Relaxed crystal structures

Hf3Pt3GaSn2 (Imm2), relaxed in r2SCAN:
{"group": "Imm2", "cell": {"a": 4.425, "b": 13.385, "c": 6.318}, "sites": [["Ga", "2a", 0, 0, 0], ["Sn", "4d", 0, 0.3323, -0.0036], ["Hf", "2a", 0, 0, 0.4956], ["Hf", "4d", 0, 0.3371, 0.4947], ["Pt", "2b", 0, 0.5, 0.251], ["Pt", "4d", 0, 0.1631, 0.2418]]}

Hf4InGaN2 (Pmmn), relaxed in r2SCAN:
{"group": "Pmmn", "origin": 2, "cell": {"a": 3.22, "b": 14.345, "c": 5.57}, "sites": [["In", "2a", 0.25, 0.25, 0.9241], ["Ga", "2b", 0.25, 0.75, 0.587], ["Hf", "4e", 0.25, 0.0893, 0.5801], ["Hf", "4e", 0.25, 0.9142, 0.9137], ["N", "4e", 0.25, -0.0009, 0.2522]]}

Y2Hf4Ga3N3 (Cmcm), relaxed in r2SCAN:
{"group": "Cmcm", "cell": {"a": 9.867, "b": 5.703, "c": 13.992}, "sites": [["Hf", "16h", 0.3373, 0.3279, 0.0834], ["Y", "8f", 0, 0.3374, 0.1098], ["Ga", "4c", 0, 0.8, 0.25], ["Ga", "8g", 0.2663, 0.5969, 0.25], ["N", "4a", 0, 0, 0], ["N", "8e", 0.3291, 0, 0]]}

Y2GaHf3N3 (Cmcm), relaxed in r2SCAN:
{"group": "Cmcm", "cell": {"a": 3.39, "b": 11.47, "c": 14.484}, "sites": [["Hf", "4c", 0, 0.7713, 0.25], ["Hf", "8f", 0, 0.0946, 0.1319], ["Y", "8f", 0, 0.3599, 0.0542], ["Ga", "4c", 0, 0.4658, 0.25], ["N", "4a", 0, 0, 0], ["N", "8f", 0, 0.7127, 0.103]]}

GaTh2Hf3N3 (Cmcm), relaxed in r2SCAN:
{"group": "Cmcm", "cell": {"a": 3.453, "b": 11.855, "c": 14.906}, "sites": [["Hf", "4c", 0, 0.7669, 0.25], ["Hf", "8f", 0, 0.0912, 0.1334], ["Th", "8f", 0, 0.3585, 0.0549], ["Ga", "4c", 0, 0.4629, 0.25], ["N", "4a", 0, 0, 0], ["N", "8f", 0, 0.707, 0.1106]]}

YHf2GaN (Cmcm), relaxed in r2SCAN:
{"group": "Cmcm", "cell": {"a": 3.383, "b": 11.28, "c": 9.317}, "sites": [["Y", "4c", 0, 0.0488, 0.25], ["Hf", "8f", 0, 0.3711, 0.0401], ["Ga", "4c", 0, 0.7617, 0.25], ["N", "4a", 0, 0, 0]]}

Gd2GaHf3N3 (Cmcm), relaxed in r2SCAN:
{"group": "Cmcm", "cell": {"a": 3.4, "b": 11.579, "c": 14.592}, "sites": [["Hf", "4c", 0, 0.7685, 0.25], ["Hf", "8f", 0, 0.0928, 0.1317], ["Gd", "8f", 0, 0.3587, 0.0545], ["Ga", "4c", 0, 0.4639, 0.25], ["N", "4a", 0, 0, 0], ["N", "8f", 0, 0.7093, 0.1053]]}

Gd2GaHf3N3 (C2/m), relaxed in r2SCAN:
{"group": "C2/m", "cell": {"a": 11.496, "b": 3.414, "c": 14.675, "beta": 94.83}, "sites": [["Hf", "4i", 0.536, 0, 0.3541], ["Hf", "4i", 0.8449, 0, 0.2363], ["Hf", "4i", 0.8687, 0, 0.4719], ["Gd", "4i", 0.3679, 0, 0.047], ["Gd", "4i", 0.1005, 0, 0.1544], ["Ga", "4i", 0.2292, 0, 0.3531], ["N", "2a", 0, 0, 0], ["N", "2d", 0, 0.5, 0.5], ["N", "4i", 0.7396, 0, 0.11], ["N", "4i", 0.4582, 0, 0.2076]]}

Y2GaHf3N3 (C2/m), relaxed in r2SCAN:
{"group": "C2/m", "cell": {"a": 11.401, "b": 3.396, "c": 14.577, "beta": 94.67}, "sites": [["Hf", "4i", 0.5366, 0, 0.353], ["Hf", "4i", 0.8456, 0, 0.2344], ["Hf", "4i", 0.8681, 0, 0.472], ["Y", "4i", 0.3683, 0, 0.0464], ["Y", "4i", 0.1009, 0, 0.1529], ["Ga", "4i", 0.2301, 0, 0.3514], ["N", "2a", 0, 0, 0], ["N", "2d", 0, 0.5, 0.5], ["N", "4i", 0.7394, 0, 0.107], ["N", "4i", 0.4608, 0, 0.204]]}

GdYGaHf3N3 (C2/m), relaxed in r2SCAN:
{"group": "C2/m", "cell": {"a": 11.437, "b": 3.406, "c": 14.64, "beta": 94.76}, "sites": [["Hf", "4i", 0.5366, 0, 0.3538], ["Hf", "4i", 0.8454, 0, 0.2359], ["Hf", "4i", 0.8684, 0, 0.4718], ["Gd", "4i", 0.3678, 0, 0.0468], ["Y", "4i", 0.1005, 0, 0.1539], ["Ga", "4i", 0.2297, 0, 0.3523], ["N", "2a", 0, 0, 0], ["N", "2d", 0, 0.5, 0.5], ["N", "4i", 0.7374, 0, 0.1105], ["N", "4i", 0.4605, 0, 0.2063]]}

Gd2GaHf3N3 (C2/m), relaxed in r2SCAN:
{"group": "C2/m", "cell": {"a": 11.563, "b": 3.413, "c": 15.954, "beta": 113.83}, "sites": [["Hf", "4i", 0.3031, 0, 0.304], ["Hf", "4i", 0.5598, 0, 0.1854], ["Hf", "4i", 0.6865, 0, 0.415], ["Gd", "2a", 0, 0, 0], ["Gd", "2c", 0, 0, 0.5], ["Gd", "4i", 0.7792, 0, 0.1017], ["Ga", "4i", 0.9925, 0, 0.3009], ["N", "4i", 0.3951, 0, 0.0574], ["N", "4i", 0.162, 0, 0.1588], ["N", "4i", 0.3221, 0, 0.4483]]}

Y4Hf6Ga2N5 (C2/m), relaxed in r2SCAN:
{"group": "C2/m", "cell": {"a": 11.429, "b": 3.399, "c": 14.66, "beta": 94.44}, "sites": [["Hf", "4i", 0.537, 0, 0.3534], ["Hf", "4i", 0.849, 0, 0.2364], ["Hf", "4i", 0.869, 0, 0.4721], ["Y", "4i", 0.3602, 0, 0.052], ["Y", "4i", 0.1053, 0, 0.1613], ["Ga", "4i", 0.2308, 0, 0.3521], ["N", "2d", 0, 0.5, 0.5], ["N", "4i", 0.7408, 0, 0.1047], ["N", "4i", 0.4618, 0, 0.2047]]}

Lu4Hf6Ga2N5 (C2/m), relaxed in PBEsol:
{"group": "C2/m", "cell": {"a": 11.155, "b": 3.333, "c": 14.384, "beta": 94.12}, "sites": [["Hf", "4i", 0.5371, 0, 0.3499], ["Hf", "4i", 0.8499, 0, 0.2317], ["Hf", "4i", 0.869, 0, 0.4719], ["Lu", "4i", 0.3603, 0, 0.0495], ["Lu", "4i", 0.1054, 0, 0.1566], ["Ga", "4i", 0.2325, 0, 0.3486], ["N", "2d", 0, 0.5, 0.5], ["N", "4i", 0.7398, 0, 0.0994], ["N", "4i", 0.467, 0, 0.1971]]}

Y4Hf6Ga2N5 (C2/m), relaxed in PBEsol:
{"group": "C2/m", "cell": {"a": 11.345, "b": 3.369, "c": 14.575, "beta": 94.39}, "sites": [["Hf", "4i", 0.5364, 0, 0.3525], ["Hf", "4i", 0.8487, 0, 0.2353], ["Hf", "4i", 0.8702, 0, 0.4722], ["Y", "4i", 0.3604, 0, 0.0514], ["Y", "4i", 0.105, 0, 0.1605], ["Ga", "4i", 0.2312, 0, 0.3521], ["N", "2d", 0, 0.5, 0.5], ["N", "4i", 0.7407, 0, 0.1045], ["N", "4i", 0.4623, 0, 0.2042]]}

Y4Hf6Ga2N5 (C2/m), relaxed in PBEsol:
{"group": "C2/m", "cell": {"a": 11.481, "b": 3.356, "c": 14.42, "beta": 90.48}, "sites": [["Hf", "4i", 0.7707, 0, 0.2524], ["Hf", "4i", 0.0984, 0, 0.137], ["Hf", "4i", 0.0924, 0, 0.3689], ["Y", "4i", 0.351, 0, 0.056], ["Y", "4i", 0.3595, 0, 0.4463], ["Ga", "4i", 0.462, 0, 0.2507], ["N", "2c", 0, 0, 0.5], ["N", "4i", 0.712, 0, 0.1041], ["N", "4i", 0.7117, 0, 0.3972]]}

Y6Hf12Ga4N9 (C2/m), relaxed in r2SCAN:
{"group": "C2/m", "cell": {"a": 11.413, "b": 3.388, "c": 26.479, "beta": 98.53}, "sites": [["Y", "4i", 0.6547, 0, 0.029], ["Y", "4i", 0.9414, 0, 0.0901], ["Y", "4i", 0.3493, 0, 0.4698], ["Hf", "4i", 0.2198, 0, 0.1321], ["Hf", "4i", 0.566, 0, 0.1975], ["Hf", "4i", 0.2687, 0, 0.2637], ["Hf", "4i", 0.0226, 0, 0.2951], ["Hf", "4i", 0.7249, 0, 0.3612], ["Hf", "4i", 0.0699, 0, 0.427], ["Ga", "4i", 0.8717, 0, 0.1967], ["Ga", "4i", 0.4194, 0, 0.3616], ["N", "4i", 0.2898, 0, 0.0585], ["N", "4i", 0.5975, 0, 0.1144], ["N", "4i", 0.6457, 0, 0.2794], ["N", "4i", 0.6929, 0, 0.4434], ["N", "2c", 0, 0, 0.5]]}

Y6Hf12Ga4N9 (C2/m), relaxed in PBEsol:
{"group": "C2/m", "cell": {"a": 11.341, "b": 3.357, "c": 26.341, "beta": 98.63}, "sites": [["Y", "4i", 0.6547, 0, 0.0287], ["Y", "4i", 0.9419, 0, 0.0897], ["Y", "4i", 0.3492, 0, 0.4701], ["Hf", "4i", 0.2204, 0, 0.1314], ["Hf", "4i", 0.567, 0, 0.1969], ["Hf", "4i", 0.2677, 0, 0.2635], ["Hf", "4i", 0.0246, 0, 0.2952], ["Hf", "4i", 0.7249, 0, 0.3617], ["Hf", "4i", 0.0696, 0, 0.4273], ["Ga", "4i", 0.8722, 0, 0.1967], ["Ga", "4i", 0.4195, 0, 0.3613], ["N", "4i", 0.2901, 0, 0.0584], ["N", "4i", 0.5974, 0, 0.114], ["N", "4i", 0.6462, 0, 0.2793], ["N", "4i", 0.6934, 0, 0.4433], ["N", "2c", 0, 0, 0.5]]}

Y6Hf12Ga4N9 (C2/m), relaxed in r2SCAN:
{"group": "C2/m", "cell": {"a": 11.407, "b": 3.394, "c": 26.89, "beta": 103.96}, "sites": [["Y", "4i", 0.4659, 0, 0.1913], ["Y", "4i", 0.2185, 0, 0.2526], ["Y", "4i", 0.3426, 0, 0.47], ["Hf", "4i", 0.6421, 0, 0.0142], ["Hf", "4i", 0.9916, 0, 0.0814], ["Hf", "4i", 0.7073, 0, 0.1498], ["Hf", "4i", 0.9783, 0, 0.2953], ["Hf", "4i", 0.6925, 0, 0.3612], ["Hf", "4i", 0.0528, 0, 0.4267], ["Ga", "4i", 0.2951, 0, 0.0846], ["Ga", "4i", 0.3873, 0, 0.361], ["N", "4i", 0.0967, 0, 0.1647], ["N", "4i", 0.8415, 0, 0.2221], ["N", "4i", 0.5871, 0, 0.2792], ["N", "4i", 0.6803, 0, 0.4428], ["N", "2c", 0, 0, 0.5]]}

Y6Hf12Ga4N9 (P-1), relaxed in r2SCAN:
{"group": "P-1", "cell": {"a": 5.986, "b": 6.753, "c": 26.897, "alpha": 90, "beta": 103.06, "gamma": 73.62}, "sites": [["Y", "2i", 0.9446, 0.7598, 0.1912], ["Y", "2i", 0.9465, 0.2669, 0.1917], ["Y", "2i", 0.4378, 0.887, 0.2517], ["Y", "2i", 0.4395, 0.394, 0.2524], ["Y", "2i", 0.6867, 0.8281, 0.47], ["Y", "2i", 0.6865, 0.3286, 0.4699], ["Hf", "2i", 0.2744, 0.681, 0.0165], ["Hf", "2i", 0.2751, 0.1812, 0.0164], ["Hf", "2i", 0.9888, 0.5034, 0.0819], ["Hf", "2i", 0.989, 0.0019, 0.0822], ["Hf", "2i", 0.4223, 0.644, 0.1486], ["Hf", "2i", 0.4019, 0.1496, 0.1434], ["Hf", "2i", 0.9611, 0.5098, 0.2947], ["Hf", "2i", 0.9812, 0.0046, 0.2996], ["Hf", "2i", 0.3917, 0.6501, 0.3618], ["Hf", "2i", 0.3912, 0.1542, 0.3615], ["Hf", "2i", 0.1078, 0.9732, 0.427], ["Hf", "2i", 0.1071, 0.4733, 0.4269], ["Ga", "2i", 0.6037, 0.8486, 0.0817], ["Ga", "2i", 0.6061, 0.3489, 0.0821], ["Ga", "2i", 0.7766, 0.8052, 0.3614], ["Ga", "2i", 0.7781, 0.306, 0.3616], ["N", "2i", 0.2027, 0.9471, 0.1639], ["N", "2i", 0.2033, 0.4511, 0.1644], ["N", "2i", 0.6914, 0.5772, 0.2217], ["N", "2i", 0.183, 0.7028, 0.2793], ["N", "2i", 0.1838, 0.2053, 0.2799], ["N", "2i", 0.3618, 0.6597, 0.4428], ["N", "2i", 0.3628, 0.1591, 0.4428], ["N", "1a", 0, 0, 0], ["N", "1c", 0, 0.5, 0], ["N", "1b", 0, 0, 0.5], ["N", "1g", 0, 0.5, 0.5]]}
